Relaxed crystal structures

Na2S2O5 (P21/m), relaxed in r2SCAN:
{"group": "P2_1/m", "cell": {"a": 6.352, "b": 5.684, "c": 7.035, "beta": 101.55}, "sites": [["Na", "2e", 0.1942, 0.25, 0.9234], ["Na", "2e", 0.6406, 0.25, 0.6861], ["S", "2e", 0.6848, 0.25, 0.2441], ["S", "2e", 0.0425, 0.25, 0.3206], ["O", "4f", 0.0892, 0.0343, 0.2119], ["O", "4f", 0.6258, 0.0348, 0.3367], ["O", "2e", 0.6115, 0.25, 0.0321]]}

NaTlS2O6 (R3m), relaxed in r2SCAN:
{"group": "R3m", "cell": {"a": 5.855, "c": 16.774}, "sites": [["Na", "3a", 0, 0, 0.5], ["Tl", "3a", 0, 0, 0.2867], ["S", "3a", 0, 0, 0.0646], ["S", "3a", 0, 0, 0.9354], ["O", "9b", 0.1394, 0.8606, 0.0859], ["O", "9b", 0.8605, 0.1395, 0.9139]]}

NaLa2TaO6 (P21/c), relaxed in PBEsol:
{"group": "P2_1/n", "cell": {"a": 5.657, "b": 5.959, "c": 8.128, "beta": 91.03}, "sites": [["La", "4e", 0.4819, 0.0604, 0.2555], ["Na", "2a", 0, 0, 0], ["Ta", "2d", 0.5, 0.5, 0], ["O", "4e", 0.2134, 0.3244, 0.0517], ["O", "4e", 0.6213, 0.444, 0.2278], ["O", "4e", 0.331, 0.7766, 0.0737]]}

NaScO2 (R-3m), relaxed in PBEsol:
{"group": "R-3m", "cell": {"a": 3.145, "c": 16.208}, "sites": [["Na", "3a", 0, 0, 0], ["Sc", "3b", 0, 0, 0.5], ["O", "6c", 0, 0, 0.2345]]}

NaYO2 (R-3m), relaxed in PBEsol:
{"group": "R-3m", "cell": {"a": 3.387, "c": 16.504}, "sites": [["Na", "3a", 0, 0, 0], ["Y", "3b", 0, 0, 0.5], ["O", "6c", 0, 0, 0.2371]]}

KNaSc2O4 (R-3m), relaxed in PBEsol:
{"group": "R-3m", "cell": {"a": 3.172, "c": 34.377}, "sites": [["K", "3a", 0, 0, 0], ["Na", "3b", 0, 0, 0.5], ["Sc", "6c", 0, 0, 0.2449], ["O", "6c", 0, 0, 0.39], ["O", "6c", 0, 0, 0.1201]]}
